Relaxed point defects in K3SbO (Cm)

Each is one defect in a periodic cell, named by the atoms that it adds and removes. Nearby atoms may have rearranged, and its site needn't be the most stable one. Unless it was free, the lattice is the bulk crystal's, which may come from another functional.

One interstitial H atom (HK36O12Sb12, charge +1), loosely relaxed in r2SCAN+rVV10:
61
Lattice="-3.5255 0 -9.8614 8.4536 -8.967 -4.8043 -8.4536 -8.967 4.8043" pbc="T T T"
K -0.147 -12.057 -11.084
K -0.165 -5.904 -11.138
O 1.987 -10.393 -10.845
K 4.567 -8.991 -10.768
O 2.001 -7.477 -10.814
Sb -3.535 -11.944 -9.826
Sb 1.289 -8.946 -9.759
Sb -3.505 -5.977 -9.819
K -1.849 -15.199 -8.74
K 3.246 -11.678 -8.691
K -1.934 -2.713 -8.707
K 3.275 -6.298 -8.608
K -2.049 -8.967 -8.292
O 2.597 -8.968 -8.344
K -5.344 -14.769 -7.635
K -5.504 -3.365 -7.479
K -0.274 -12.301 -7.42
K -0.36 -5.659 -7.409
K -5.552 -8.839 -7.05
K 4.59 -9.001 -6.774
K -3.419 -12.057 -6.264
K -3.469 -5.836 -6.226
K -9.009 -8.917 -6.073
O -1.32 -10.414 -5.993
O -1.365 -7.519 -5.965
K 1.232 -8.964 -5.897
Sb -6.816 -11.962 -4.982
Sb -6.85 -6.003 -4.985
Sb -1.76 -14.928 -4.933
Sb -2.062 -8.987 -4.911
Sb -1.696 -2.977 -4.933
Sb 3.365 -11.946 -4.838
Sb 8.167 -8.954 -4.78
Sb 3.399 -5.981 -4.832
H -7.592 -10.854 -3.871
K -0.101 -11.683 -3.821
K -0.107 -6.28 -3.789
O -10.962 -8.96 -3.614
O -0.774 -8.979 -3.48
K -5.378 -8.912 -3.423
K 4.789 -8.989 -3.289
K 1.427 -14.552 -2.482
K -3.562 -12.28 -2.492
K -3.677 -5.583 -2.538
K 1.345 -3.367 -2.507
K -9.011 -8.871 -1.998
K 1.207 -9.004 -1.9
K -1.706 -14.845 -1.361
K -6.825 -5.856 -1.367
K -6.782 -12.109 -1.329
K -1.713 -3.097 -1.301
O 0.433 -16.476 -1.052
O -4.724 -10.401 -1.141
K -2.131 -8.929 -1.051
O -4.695 -7.505 -1.121
O 0.424 -1.443 -1.042
Sb -5.416 -8.951 -0.049
K -3.476 -11.668 1.03
K -3.476 -6.224 1.044
K -8.754 -8.95 1.447
O -4.104 -8.977 1.365
